Relaxed structures from a DFT study of an adlayer of CH3O on Rh(111)

They can include metastable forms and reference structures, such as a clean host or a free molecule. Learned potentials proposed many of the starting structures, and made any amorphous part.

A slab (C7H21O7Rh64), relaxed in rev-vdW-DF2 with the first 32 atoms held:
99
Lattice="10.7803 0 0 -5.3901 9.336 0 0 0 25" pbc="T T F"
Rh 0 1.556 6
Rh 2.695 1.556 6
Rh 5.39 1.556 6
Rh 8.085 1.556 6
Rh -1.347 3.89 6
Rh 1.347 3.89 6
Rh 4.043 3.89 6
Rh 6.738 3.89 6
Rh -2.695 6.224 6
Rh 0 6.224 6
Rh 2.695 6.224 6
Rh 5.39 6.224 6
Rh -4.043 8.558 6
Rh -1.348 8.558 6
Rh 1.348 8.558 6
Rh 4.043 8.558 6
Rh 1.347 0.778 8.2
Rh 4.043 0.778 8.2
Rh 6.738 0.778 8.2
Rh 9.433 0.778 8.2
Rh 0 3.112 8.2
Rh 2.695 3.112 8.2
Rh 5.39 3.112 8.2
Rh 8.085 3.112 8.2
Rh -1.347 5.446 8.2
Rh 1.347 5.446 8.2
Rh 4.043 5.446 8.2
Rh 6.738 5.446 8.2
Rh -2.695 7.78 8.2
Rh 0 7.78 8.2
Rh 2.695 7.78 8.2
Rh 5.39 7.78 8.2
Rh 4.037 2.34 10.339
Rh 6.728 2.338 10.336
Rh 2.694 0.02 10.379
Rh 8.084 0.022 10.376
Rh 1.321 2.325 10.372
Rh 9.432 2.33 10.353
Rh -2.699 4.693 10.39
Rh -0.004 4.651 10.434
Rh 2.692 4.697 10.373
Rh 5.387 4.661 10.436
Rh -1.334 6.987 10.374
Rh 1.339 6.997 10.359
Rh 4.045 7.003 10.356
Rh 6.721 6.993 10.376
Rh -0.002 9.309 10.408
Rh 5.391 9.322 10.435
Rh 2.707 1.55 12.537
Rh 5.373 1.533 12.508
Rh 8.059 1.559 12.519
Rh -1.339 3.877 12.539
Rh 1.348 3.892 12.53
Rh 4.054 3.891 12.545
Rh -2.688 6.213 12.545
Rh 2.692 6.227 12.534
Rh -4.051 8.564 12.543
Rh -1.325 8.568 12.547
Rh 4.048 8.573 12.537
Rh 0.011 1.531 12.619
Rh 6.702 3.872 12.553
Rh -0.011 6.184 12.629
Rh 5.406 6.203 12.623
Rh 1.312 8.578 12.551
O 7.985 3.03 14.031
O 2.7 3.224 14.034
O -2.615 7.843 14.037
O 2.671 7.854 13.982
O -0.229 1.627 14.586
O 0.215 6.144 14.606
O 5.196 6.381 14.591
H -0.187 4.13 15.074
H -5.099 9.034 15.23
H 1.59 0.929 15.323
H 5.575 4.457 15.313
H -1.538 5.268 15.346
H 6.988 5.548 15.27
C 0.5 0.77 15.425
C 7.842 2.706 15.413
C 2.732 3.545 15.423
C -0.433 5.166 15.383
C 5.892 5.512 15.439
C 2.648 7.938 15.409
C -2.285 8.015 15.417
H 2.822 4.638 15.543
H 6.898 2.155 15.561
H -1.324 7.518 15.612
H -2.183 9.09 15.635
H 8.704 2.09 15.705
H 2.657 8.999 15.702
H 1.73 7.443 15.761
H 3.547 7.428 15.788
H 3.599 3.046 15.887
H 1.802 3.196 15.895
H 7.826 3.633 16.009
H -3.086 7.587 16.039
H -0.114 5.298 16.438
H 0.219 0.993 16.476
H 5.693 5.812 16.49

A slab (C7H21O7Rh64), relaxed in rev-vdW-DF2 with the first 32 atoms held:
99
Lattice="10.7803 0 0 -5.3901 9.336 0 0 0 25" pbc="T T F"
Rh 0 1.556 6
Rh 2.695 1.556 6
Rh 5.39 1.556 6
Rh 8.085 1.556 6
Rh -1.347 3.89 6
Rh 1.347 3.89 6
Rh 4.043 3.89 6
Rh 6.738 3.89 6
Rh -2.695 6.224 6
Rh 0 6.224 6
Rh 2.695 6.224 6
Rh 5.39 6.224 6
Rh -4.043 8.558 6
Rh -1.348 8.558 6
Rh 1.348 8.558 6
Rh 4.043 8.558 6
Rh 1.347 0.778 8.2
Rh 4.043 0.778 8.2
Rh 6.738 0.778 8.2
Rh 9.433 0.778 8.2
Rh 0 3.112 8.2
Rh 2.695 3.112 8.2
Rh 5.39 3.112 8.2
Rh 8.085 3.112 8.2
Rh -1.347 5.446 8.2
Rh 1.347 5.446 8.2
Rh 4.043 5.446 8.2
Rh 6.738 5.446 8.2
Rh -2.695 7.78 8.2
Rh 0 7.78 8.2
Rh 2.695 7.78 8.2
Rh 5.39 7.78 8.2
Rh 4.048 2.332 10.342
Rh -1.363 7.011 10.342
Rh 2.692 9.327 10.35
Rh 2.688 0.022 10.376
Rh -1.351 2.35 10.372
Rh 1.315 2.318 10.369
Rh 6.754 2.308 10.382
Rh 0.014 4.659 10.366
Rh 2.696 4.691 10.366
Rh 5.369 4.664 10.412
Rh 8.052 4.655 10.382
Rh 1.308 7 10.377
Rh 4.045 7.004 10.356
Rh 6.737 6.973 10.417
Rh 5.394 9.299 10.414
Rh -0.009 9.331 10.451
Rh 2.672 1.568 12.507
Rh -1.338 3.891 12.524
Rh 1.342 3.898 12.532
Rh 4.001 3.921 12.502
Rh -2.711 6.189 12.512
Rh -0.018 6.232 12.527
Rh 2.667 6.229 12.527
Rh 4.079 8.513 12.518
Rh -0.025 1.549 12.563
Rh 5.421 1.547 12.571
Rh 8.138 1.56 12.557
Rh 6.723 3.829 12.589
Rh 5.408 6.185 12.629
Rh -4.015 8.561 12.583
Rh -1.371 8.618 12.607
Rh 1.297 8.563 12.564
O -1.287 5.508 14.05
O 2.637 7.79 13.997
O 2.669 3.28 14.063
O 9.536 1.24 14.236
O 5.753 2.776 14.233
O -2.707 8.36 14.247
O 5.108 6.191 14.586
H 2.63 0.972 15.043
H 7.154 1.504 15.136
H -1.162 3.088 15.227
H 6.693 4.966 15.184
C -0.986 2.013 15.4
C 6.332 2.193 15.391
C 2.799 3.718 15.412
H 3.022 4.797 15.435
C -1.08 5.737 15.437
C 2.624 7.803 15.419
C -2.766 9.249 15.356
C 6.157 5.892 15.47
H 6.901 6.708 15.514
H -1.105 6.82 15.635
H 0.063 1.868 15.712
H -0.1 5.327 15.737
H 3.501 7.241 15.774
H 1.69 7.34 15.78
H 2.68 8.846 15.768
H 5.553 1.624 15.933
H 3.635 3.177 15.885
H -3.691 9.051 15.928
H 1.864 3.509 15.96
H -1.877 5.243 16.019
H -1.891 9.069 16.009
H 6.717 2.991 16.052
H 9.136 1.669 16.22
H 5.726 5.743 16.482

A slab (C7H21O7Rh64), relaxed in rev-vdW-DF2 with the first 32 atoms held:
99
Lattice="10.7803 0 0 -5.3901 9.336 0 0 0 25" pbc="T T F"
Rh 0 1.556 6
Rh 2.695 1.556 6
Rh 5.39 1.556 6
Rh 8.085 1.556 6
Rh -1.347 3.89 6
Rh 1.347 3.89 6
Rh 4.043 3.89 6
Rh 6.738 3.89 6
Rh -2.695 6.224 6
Rh 0 6.224 6
Rh 2.695 6.224 6
Rh 5.39 6.224 6
Rh -4.043 8.558 6
Rh -1.348 8.558 6
Rh 1.348 8.558 6
Rh 4.043 8.558 6
Rh 1.347 0.778 8.2
Rh 4.043 0.778 8.2
Rh 6.738 0.778 8.2
Rh 9.433 0.778 8.2
Rh 0 3.112 8.2
Rh 2.695 3.112 8.2
Rh 5.39 3.112 8.2
Rh 8.085 3.112 8.2
Rh -1.347 5.446 8.2
Rh 1.347 5.446 8.2
Rh 4.043 5.446 8.2
Rh 6.738 5.446 8.2
Rh -2.695 7.78 8.2
Rh 0 7.78 8.2
Rh 2.695 7.78 8.2
Rh 5.39 7.78 8.2
Rh -1.351 7.007 10.336
Rh 1.34 7.008 10.338
Rh 2.69 0.027 10.38
Rh 8.081 0.029 10.384
Rh 1.322 2.323 10.373
Rh 4.036 2.335 10.356
Rh 6.712 2.326 10.375
Rh 9.428 2.328 10.359
Rh -0.008 4.641 10.409
Rh -2.701 4.69 10.383
Rh 2.69 4.693 10.376
Rh 5.385 4.653 10.431
Rh 4.044 7.001 10.357
Rh 6.713 6.992 10.371
Rh -0.006 9.329 10.436
Rh 5.383 9.32 10.436
Rh 2.691 1.55 12.539
Rh 8.084 1.554 12.539
Rh 1.313 3.914 12.546
Rh 4.041 3.906 12.535
Rh 6.724 3.894 12.539
Rh -2.679 6.221 12.533
Rh -0.006 6.203 12.508
Rh 2.675 6.229 12.531
Rh -1.327 8.548 12.543
Rh -4.053 8.552 12.534
Rh 1.319 8.553 12.549
Rh 4.045 8.559 12.545
Rh 0.015 1.52 12.623
Rh 5.388 1.537 12.623
Rh -1.322 3.9 12.555
Rh 5.402 6.2 12.613
O 2.66 3.212 13.995
O 8.126 3.154 14.02
O -2.612 7.763 14.033
O 2.675 7.778 14.015
O -0.157 1.535 14.599
O 5.144 1.689 14.594
O 5.208 6.3 14.586
H 5.479 4.301 15.175
H -5.09 8.906 15.176
H 1.659 0.74 15.256
H 6.96 0.896 15.258
H 6.918 5.353 15.304
H 0.198 9.094 15.266
C 0.564 0.626 15.389
C 5.867 0.819 15.421
C 8.325 3.21 15.435
C 2.625 3.426 15.406
C 5.818 5.333 15.4
C -2.375 7.72 15.437
C 2.713 7.676 15.438
H 2.798 4.495 15.61
H -1.568 6.998 15.648
H 9.062 2.44 15.702
H -2.06 4.203 15.706
H 3.555 7.022 15.705
H 1.634 3.127 15.782
H 1.757 7.256 15.794
H -2.072 8.719 15.788
H 3.421 2.818 15.863
H 7.364 3.041 15.941
H 2.868 8.677 15.87
H -3.298 7.413 15.952
H 0.328 0.833 16.454
H 5.656 1.083 16.48
H 5.562 5.558 16.458

A slab (C7H21O7Rh64), relaxed in rev-vdW-DF2 with the first 32 atoms held:
99
Lattice="10.7803 0 0 -5.3901 9.336 0 0 0 25" pbc="T T F"
Rh 0 1.556 6
Rh 2.695 1.556 6
Rh 5.39 1.556 6
Rh 8.085 1.556 6
Rh -1.347 3.89 6
Rh 1.347 3.89 6
Rh 4.043 3.89 6
Rh 6.738 3.89 6
Rh -2.695 6.224 6
Rh 0 6.224 6
Rh 2.695 6.224 6
Rh 5.39 6.224 6
Rh -4.043 8.558 6
Rh -1.348 8.558 6
Rh 1.348 8.558 6
Rh 4.043 8.558 6
Rh 1.347 0.778 8.2
Rh 4.043 0.778 8.2
Rh 6.738 0.778 8.2
Rh 9.433 0.778 8.2
Rh 0 3.112 8.2
Rh 2.695 3.112 8.2
Rh 5.39 3.112 8.2
Rh 8.085 3.112 8.2
Rh -1.347 5.446 8.2
Rh 1.347 5.446 8.2
Rh 4.043 5.446 8.2
Rh 6.738 5.446 8.2
Rh -2.695 7.78 8.2
Rh 0 7.78 8.2
Rh 2.695 7.78 8.2
Rh 5.39 7.78 8.2
Rh 1.339 2.329 10.342
Rh 6.741 2.344 10.33
Rh -1.355 7.009 10.337
Rh 2.69 0.023 10.387
Rh 8.079 0.013 10.356
Rh 4.062 2.326 10.36
Rh 0.021 4.649 10.373
Rh -2.696 4.695 10.388
Rh 2.698 4.694 10.364
Rh 5.372 4.679 10.4
Rh -4.058 7.027 10.411
Rh 1.319 6.993 10.374
Rh 4.039 7.001 10.356
Rh -0.001 9.318 10.431
Rh 5.375 9.319 10.42
Rh 9.428 2.337 10.451
Rh 2.741 1.573 12.5
Rh 1.362 3.882 12.516
Rh 4.059 3.901 12.527
Rh 6.738 3.906 12.493
Rh -2.715 6.218 12.503
Rh 2.687 6.218 12.524
Rh 1.31 8.523 12.539
Rh 4.014 8.55 12.532
Rh -0.045 1.55 12.585
Rh 5.429 1.555 12.564
Rh 8.056 1.609 12.581
Rh -1.32 3.891 12.583
Rh -0.003 6.174 12.571
Rh 5.405 6.191 12.626
Rh -1.32 8.566 12.553
Rh -4.12 8.608 12.679
O 2.759 3.094 14.027
O 2.641 7.706 14.04
O -2.6 7.798 14.008
O 6.687 1.889 14.215
O -0.972 5.177 14.227
O 0.744 0.633 14.293
O 5.37 6.24 14.624
H 5.61 4.223 15.145
H 7.117 5.185 15.134
H 9.66 0.569 15.241
H 0.584 4.158 15.194
H 6.235 0.162 15.311
C 6.028 5.23 15.349
C -0.088 0.201 15.369
C 6.585 1.2 15.449
C 2.892 2.946 15.433
C -0.377 4.654 15.405
C 2.589 7.337 15.418
C -2.472 7.933 15.416
H 5.285 8.434 15.426
H 3.418 6.641 15.619
H 1.617 6.861 15.626
H 3.822 2.397 15.657
H -1.545 7.431 15.739
H -2.432 9.002 15.68
H 2.032 2.376 15.82
H 7.571 1.191 15.948
H -1.063 3.919 15.864
H 2.933 3.94 15.91
H -3.34 7.464 15.905
H 2.701 8.234 16.048
H 5.871 1.734 16.103
H -0.208 5.478 16.124
H 0.324 0.61 16.312
H 5.902 5.441 16.432

A slab (C8H24O8Rh64), relaxed in rev-vdW-DF2 with the first 32 atoms held:
104
Lattice="10.7803 0 0 -5.3901 9.336 0 0 0 25" pbc="T T F"
Rh 0 1.556 6
Rh 2.695 1.556 6
Rh 5.39 1.556 6
Rh 8.085 1.556 6
Rh -1.347 3.89 6
Rh 1.347 3.89 6
Rh 4.043 3.89 6
Rh 6.738 3.89 6
Rh -2.695 6.224 6
Rh 0 6.224 6
Rh 2.695 6.224 6
Rh 5.39 6.224 6
Rh -4.043 8.558 6
Rh -1.348 8.558 6
Rh 1.348 8.558 6
Rh 4.043 8.558 6
Rh 1.347 0.778 8.2
Rh 4.043 0.778 8.2
Rh 6.738 0.778 8.2
Rh 9.433 0.778 8.2
Rh 0 3.112 8.2
Rh 2.695 3.112 8.2
Rh 5.39 3.112 8.2
Rh 8.085 3.112 8.2
Rh -1.347 5.446 8.2
Rh 1.347 5.446 8.2
Rh 4.043 5.446 8.2
Rh 6.738 5.446 8.2
Rh -2.695 7.78 8.2
Rh 0 7.78 8.2
Rh 2.695 7.78 8.2
Rh 5.39 7.78 8.2
Rh -1.355 7.006 10.335
Rh 2.687 0.03 10.375
Rh 8.08 0.031 10.38
Rh 1.324 2.322 10.368
Rh 4.041 2.332 10.354
Rh 6.712 2.326 10.369
Rh -1.355 2.359 10.396
Rh -0.005 4.64 10.404
Rh -2.703 4.687 10.385
Rh 2.696 4.695 10.371
Rh 5.382 4.655 10.425
Rh 1.321 6.994 10.373
Rh 4.04 7.006 10.351
Rh 6.712 6.994 10.361
Rh -0.009 9.321 10.427
Rh 5.376 9.33 10.434
Rh 2.698 1.549 12.537
Rh 8.072 1.546 12.528
Rh 1.37 3.89 12.518
Rh 4.051 3.898 12.533
Rh 6.705 3.882 12.537
Rh -2.723 6.241 12.497
Rh 0 6.206 12.545
Rh 2.693 6.228 12.53
Rh 1.324 8.545 12.539
Rh -4.061 8.562 12.534
Rh -1.343 8.562 12.535
Rh 4.05 8.56 12.54
Rh 0.012 1.524 12.623
Rh 5.392 1.52 12.61
Rh 5.401 6.199 12.605
Rh -1.281 3.922 12.659
O 8.026 3.065 14.01
O 2.734 3.178 14.024
O -2.654 7.81 14.017
O 2.705 7.778 14.024
O -0.751 5.341 14.281
O -0.148 1.645 14.601
O 5.193 1.575 14.594
O 5.249 6.317 14.584
H 0.114 8.906 15.118
H 5.589 4.335 15.17
H 1.138 5.279 15.173
H 7.013 5.414 15.231
H -5.171 9.01 15.217
H 6.926 0.635 15.27
H 1.625 0.781 15.28
C 0.106 4.936 15.344
C 5.827 0.6 15.374
C 0.528 0.721 15.413
C 8.092 3.019 15.434
C 2.924 3.304 15.434
H 0.105 3.837 15.436
C 5.918 5.373 15.376
C 2.803 7.706 15.446
C -2.485 7.801 15.431
H 8.817 2.242 15.718
H 3.802 2.701 15.706
H 3.1 4.363 15.684
H -1.746 7.027 15.689
H 3.572 6.963 15.697
H 7.09 2.799 15.828
H 8.433 3.994 15.81
H 3.104 8.689 15.841
H -2.127 8.786 15.765
H 1.823 7.424 15.864
H -3.45 7.577 15.909
H 2.027 2.941 15.956
H -0.265 5.383 16.288
H 5.577 0.785 16.442
H 5.704 5.597 16.444
H 0.298 0.956 16.474

A slab (C8H24O8Rh64), relaxed in rev-vdW-DF2 with the first 32 atoms held:
104
Lattice="10.7803 0 0 -5.3901 9.336 0 0 0 25" pbc="T T F"
Rh 0 1.556 6
Rh 2.695 1.556 6
Rh 5.39 1.556 6
Rh 8.085 1.556 6
Rh -1.347 3.89 6
Rh 1.347 3.89 6
Rh 4.043 3.89 6
Rh 6.738 3.89 6
Rh -2.695 6.224 6
Rh 0 6.224 6
Rh 2.695 6.224 6
Rh 5.39 6.224 6
Rh -4.043 8.558 6
Rh -1.348 8.558 6
Rh 1.348 8.558 6
Rh 4.043 8.558 6
Rh 1.347 0.778 8.2
Rh 4.043 0.778 8.2
Rh 6.738 0.778 8.2
Rh 9.433 0.778 8.2
Rh 0 3.112 8.2
Rh 2.695 3.112 8.2
Rh 5.39 3.112 8.2
Rh 8.085 3.112 8.2
Rh -1.347 5.446 8.2
Rh 1.347 5.446 8.2
Rh 4.043 5.446 8.2
Rh 6.738 5.446 8.2
Rh -2.695 7.78 8.2
Rh 0 7.78 8.2
Rh 2.695 7.78 8.2
Rh 5.39 7.78 8.2
Rh 2.694 0.017 10.365
Rh 8.081 0.021 10.377
Rh -1.327 2.321 10.368
Rh 1.343 2.332 10.357
Rh 4.054 2.331 10.375
Rh 6.726 2.33 10.358
Rh -2.696 4.684 10.384
Rh -0.001 4.651 10.426
Rh 2.696 4.694 10.373
Rh 5.391 4.651 10.435
Rh -1.335 6.988 10.367
Rh 1.336 7 10.356
Rh 4.043 7.001 10.353
Rh 6.717 6.987 10.37
Rh -0.006 9.325 10.417
Rh 5.391 9.317 10.427
Rh 2.697 1.548 12.525
Rh 8.094 1.557 12.517
Rh -1.326 3.875 12.54
Rh 1.355 3.891 12.529
Rh 6.71 3.879 12.549
Rh -2.702 6.204 12.538
Rh 2.688 6.228 12.525
Rh -4.055 8.557 12.529
Rh -1.344 8.56 12.532
Rh 1.319 8.552 12.53
Rh 4.051 8.565 12.539
Rh 0.011 1.529 12.624
Rh 5.401 1.512 12.612
Rh 4.046 3.906 12.561
Rh -0.026 6.189 12.606
Rh 5.398 6.205 12.616
O 8.089 3.072 14.022
O -2.691 7.849 14.015
O 2.65 7.814 13.989
O 2.678 3.356 14.066
O 5.749 1.114 14.534
O 0.328 1.598 14.588
O 0.102 6.274 14.584
O 5.163 6.368 14.585
H -0.319 4.305 15.147
H 5.577 8.888 15.076
H 5.497 4.397 15.199
H -1.695 5.444 15.25
H 3.813 1.45 15.264
H 6.908 5.481 15.309
C -0.143 0.555 15.409
C 8.127 2.844 15.431
C 2.483 3.856 15.391
H 2.213 4.923 15.352
C -0.597 5.353 15.375
C 5.804 5.441 15.413
C 2.511 7.843 15.41
C -2.595 8.069 15.422
H 9.535 0.534 15.458
C 4.87 1.429 15.581
H -2.827 9.121 15.637
H 7.482 1.983 15.657
H 9.166 2.646 15.727
H 1.668 7.188 15.676
H -1.568 7.837 15.743
H 2.281 8.874 15.72
H 1.667 3.273 15.849
H -3.318 7.425 15.943
H 3.454 7.49 15.853
H 5.113 2.419 16.018
H 3.408 3.732 15.972
H 7.756 3.734 15.961
H 0.241 0.726 16.436
H 4.978 0.669 16.38
H -0.356 5.55 16.441
H 5.546 5.672 16.468

A slab (C8H24O8Rh64), relaxed in rev-vdW-DF2 with the first 32 atoms held:
104
Lattice="10.7803 0 0 -5.3901 9.336 0 0 0 25" pbc="T T F"
Rh 0 1.556 6
Rh 2.695 1.556 6
Rh 5.39 1.556 6
Rh 8.085 1.556 6
Rh -1.347 3.89 6
Rh 1.347 3.89 6
Rh 4.043 3.89 6
Rh 6.738 3.89 6
Rh -2.695 6.224 6
Rh 0 6.224 6
Rh 2.695 6.224 6
Rh 5.39 6.224 6
Rh -4.043 8.558 6
Rh -1.348 8.558 6
Rh 1.348 8.558 6
Rh 4.043 8.558 6
Rh 1.347 0.778 8.2
Rh 4.043 0.778 8.2
Rh 6.738 0.778 8.2
Rh 9.433 0.778 8.2
Rh 0 3.112 8.2
Rh 2.695 3.112 8.2
Rh 5.39 3.112 8.2
Rh 8.085 3.112 8.2
Rh -1.347 5.446 8.2
Rh 1.347 5.446 8.2
Rh 4.043 5.446 8.2
Rh 6.738 5.446 8.2
Rh -2.695 7.78 8.2
Rh 0 7.78 8.2
Rh 2.695 7.78 8.2
Rh 5.39 7.78 8.2
Rh 2.689 0.025 10.379
Rh 8.079 0.025 10.378
Rh 1.321 2.326 10.37
Rh 4.039 2.333 10.354
Rh 6.712 2.326 10.37
Rh 9.429 2.334 10.354
Rh -2.701 4.693 10.378
Rh -0.008 4.654 10.429
Rh 2.689 4.693 10.378
Rh 5.382 4.654 10.429
Rh -1.351 7.002 10.354
Rh 1.322 6.994 10.37
Rh 4.039 7.002 10.354
Rh 6.712 6.994 10.37
Rh -0.008 9.322 10.428
Rh 5.382 9.322 10.428
Rh 2.693 1.556 12.534
Rh 8.084 1.556 12.534
Rh -1.341 3.895 12.538
Rh 1.331 3.891 12.536
Rh 4.049 3.895 12.538
Rh 6.722 3.892 12.536
Rh -2.696 6.224 12.534
Rh 2.693 6.223 12.534
Rh -4.059 8.56 12.536
Rh -1.341 8.563 12.538
Rh 1.331 8.56 12.536
Rh 4.048 8.563 12.538
Rh 0.007 1.528 12.609
Rh 5.398 1.529 12.608
Rh 0.008 6.197 12.609
Rh 5.398 6.197 12.609
O 2.711 3.144 14.015
O 8.103 3.148 14.015
O -2.677 7.814 14.015
O 2.711 7.814 14.015
O -0.199 1.618 14.58
O 5.197 1.626 14.58
O -0.193 6.291 14.581
O 5.191 6.292 14.58
H 0.174 4.313 15.172
H 5.56 4.314 15.172
H 0.18 8.987 15.174
H 5.559 8.975 15.169
H 1.563 0.753 15.278
H 6.964 0.767 15.272
H 1.571 5.425 15.272
H 6.953 5.431 15.282
C 0.466 0.684 15.389
C 5.868 0.697 15.389
C 2.83 3.161 15.439
C 8.229 3.178 15.438
C 0.474 5.358 15.388
C 5.856 5.36 15.391
C -2.554 7.837 15.438
C 2.831 7.836 15.438
H 3.572 2.402 15.724
H 8.975 2.424 15.725
H -2.204 4.175 15.749
H -1.811 7.08 15.725
H 3.572 7.077 15.725
H 3.181 4.154 15.76
H -2.204 8.832 15.755
H 3.181 8.83 15.756
H 1.847 2.95 15.882
H 7.249 2.965 15.889
H -3.535 7.625 15.886
H 1.847 7.625 15.883
H 0.215 0.899 16.45
H 0.228 5.576 16.45
H 5.622 0.917 16.45
H 5.603 5.577 16.451

A slab (C8H24O8Rh64), relaxed in rev-vdW-DF2 with the first 32 atoms held:
104
Lattice="10.7803 0 0 -5.3901 9.336 0 0 0 25" pbc="T T F"
Rh 0 1.556 6
Rh 2.695 1.556 6
Rh 5.39 1.556 6
Rh 8.085 1.556 6
Rh -1.347 3.89 6
Rh 1.347 3.89 6
Rh 4.043 3.89 6
Rh 6.738 3.89 6
Rh -2.695 6.224 6
Rh 0 6.224 6
Rh 2.695 6.224 6
Rh 5.39 6.224 6
Rh -4.043 8.558 6
Rh -1.348 8.558 6
Rh 1.348 8.558 6
Rh 4.043 8.558 6
Rh 1.347 0.778 8.2
Rh 4.043 0.778 8.2
Rh 6.738 0.778 8.2
Rh 9.433 0.778 8.2
Rh 0 3.112 8.2
Rh 2.695 3.112 8.2
Rh 5.39 3.112 8.2
Rh 8.085 3.112 8.2
Rh -1.347 5.446 8.2
Rh 1.347 5.446 8.2
Rh 4.043 5.446 8.2
Rh 6.738 5.446 8.2
Rh -2.695 7.78 8.2
Rh 0 7.78 8.2
Rh 2.695 7.78 8.2
Rh 5.39 7.78 8.2
Rh 8.086 0.029 10.371
Rh -1.351 2.34 10.37
Rh 1.37 2.333 10.379
Rh 4.037 2.343 10.356
Rh 6.724 2.346 10.431
Rh 5.367 4.65 10.376
Rh -2.677 4.656 10.371
Rh -0.001 4.696 10.38
Rh 2.677 4.681 10.436
Rh -4.044 7.009 10.367
Rh -1.365 7.011 10.428
Rh 1.345 7.006 10.35
Rh 4.061 6.982 10.372
Rh -2.709 9.331 10.354
Rh 0.019 9.328 10.367
Rh 5.373 9.327 10.396
Rh 0.003 1.515 12.484
Rh 2.675 1.56 12.523
Rh 5.387 1.571 12.538
Rh 6.742 3.884 12.531
Rh -2.694 6.224 12.541
Rh 2.685 6.229 12.545
Rh 5.378 6.216 12.527
Rh -1.367 8.561 12.526
Rh 1.358 8.576 12.514
Rh 4.044 8.573 12.54
Rh 8.068 1.586 12.622
Rh -1.292 3.88 12.574
Rh 1.318 3.903 12.57
Rh 4.004 3.914 12.621
Rh -0.044 6.277 12.595
Rh -4.084 8.545 12.612
O 4.008 0.765 13.994
O 6.774 5.372 14.027
O 2.699 7.833 14.025
O 0.091 3.832 14.248
O 0.088 6.766 14.508
H 0.126 1.749 14.643
O 8.185 1.786 14.596
O 3.927 3.67 14.589
O -3.882 8.537 14.583
H 6.269 2.532 15.044
C 0.201 2.746 15.149
H 2.359 4.944 15.171
H -1.85 7.014 15.249
H 6.494 0.784 15.293
H 5.281 7.407 15.261
H 5.039 9.175 15.301
C 3.891 0.743 15.419
C 7.001 1.762 15.355
C 3.405 4.672 15.42
C 6.877 5.121 15.428
H 4.014 5.596 15.372
C -0.911 6.461 15.447
C 2.583 7.989 15.44
C 5.793 8.375 15.427
H -1.12 5.378 15.472
H 7.733 4.455 15.613
H 2.875 0.404 15.666
H 1.182 2.787 15.653
H 1.533 7.82 15.714
H 2.911 9.001 15.708
H 4.626 0.032 15.826
H 4.076 1.761 15.791
H 5.954 4.63 15.769
H -0.625 2.794 15.877
H 3.215 7.249 15.95
H 7.024 6.073 15.958
H 7.266 1.943 16.418
H -0.539 6.761 16.45
H 3.429 4.303 16.467
H -4.63 8.4 16.479

A slab (C9H27O9Rh64), relaxed in rev-vdW-DF2 with the first 32 atoms held:
109
Lattice="10.7803 0 0 -5.3901 9.336 0 0 0 25" pbc="T T F"
Rh 0 1.556 6
Rh 2.695 1.556 6
Rh 5.39 1.556 6
Rh 8.085 1.556 6
Rh -1.347 3.89 6
Rh 1.347 3.89 6
Rh 4.043 3.89 6
Rh 6.738 3.89 6
Rh -2.695 6.224 6
Rh 0 6.224 6
Rh 2.695 6.224 6
Rh 5.39 6.224 6
Rh -4.043 8.558 6
Rh -1.348 8.558 6
Rh 1.348 8.558 6
Rh 4.043 8.558 6
Rh 1.347 0.778 8.2
Rh 4.043 0.778 8.2
Rh 6.738 0.778 8.2
Rh 9.433 0.778 8.2
Rh 0 3.112 8.2
Rh 2.695 3.112 8.2
Rh 5.39 3.112 8.2
Rh 8.085 3.112 8.2
Rh -1.347 5.446 8.2
Rh 1.347 5.446 8.2
Rh 4.043 5.446 8.2
Rh 6.738 5.446 8.2
Rh -2.695 7.78 8.2
Rh 0 7.78 8.2
Rh 2.695 7.78 8.2
Rh 5.39 7.78 8.2
Rh 1.349 2.333 10.334
Rh 6.715 2.334 10.341
Rh 9.423 2.323 10.338
Rh 0.001 4.676 10.312
Rh -1.366 7.01 10.337
Rh 0.005 9.33 10.318
Rh 2.683 0.015 10.384
Rh 4.023 2.318 10.403
Rh 2.685 4.685 10.411
Rh 5.376 4.662 10.424
Rh 8.069 4.663 10.379
Rh 1.344 7.005 10.399
Rh 2.704 9.324 10.423
Rh 5.373 9.328 10.42
Rh 4.041 6.988 10.456
Rh 6.722 7 10.459
Rh 5.391 1.501 12.495
Rh -0.026 1.559 12.506
Rh -1.346 3.877 12.455
Rh 1.315 3.899 12.486
Rh 4.017 3.86 12.548
Rh 6.73 3.856 12.549
Rh -0.05 6.234 12.513
Rh -1.344 8.55 12.482
Rh 1.313 8.562 12.52
Rh 8.061 1.592 12.557
Rh -2.677 6.237 12.577
Rh 2.648 6.21 12.623
Rh 5.4 6.195 12.63
Rh -4.025 8.561 12.581
Rh 4.015 8.593 12.631
Rh 2.733 1.538 12.687
O 0.072 3.149 14.013
O 1.719 0.485 14.232
O 7.235 2.747 14.228
O -1.304 5.886 14.174
O 0.285 9.304 14.165
O 3.373 3.062 14.309
O 5.461 5.713 14.547
O 1.931 6.216 14.482
O 3.865 8.548 14.59
H 9.064 1.225 15.095
H 4.987 2.063 15.201
H -2.123 3.988 15.152
H 3.492 0.243 15.312
H -3.624 6.618 15.339
H -1.404 7.636 15.313
C 9.555 0.295 15.429
C 4.301 2.902 15.376
C 0.409 3.332 15.385
C 7.747 3.413 15.377
C -1.086 6.589 15.39
C 2.402 0.273 15.459
H -0.141 0.491 15.478
H 1.467 3.07 15.527
H 4.891 3.828 15.474
C 6.066 6.548 15.499
H 5.632 7.561 15.478
H 1.553 8.41 15.536
C 0.875 9.273 15.463
H 6.833 0.862 15.634
H 0.265 4.388 15.65
H -0.009 6.565 15.616
H 6.975 4.105 15.748
H 3.103 4.991 15.692
C 2.665 5.998 15.662
H 3.465 6.747 15.771
H -3.323 8.668 15.92
H -0.232 2.696 16.014
H 2.16 1.103 16.145
H 7.962 2.668 16.166
H -1.65 6.092 16.2
H 0.081 9.191 16.228
H 3.736 2.728 16.312
H 9.19 0.051 16.449
H 1.966 6.101 16.518
H 5.888 6.115 16.505
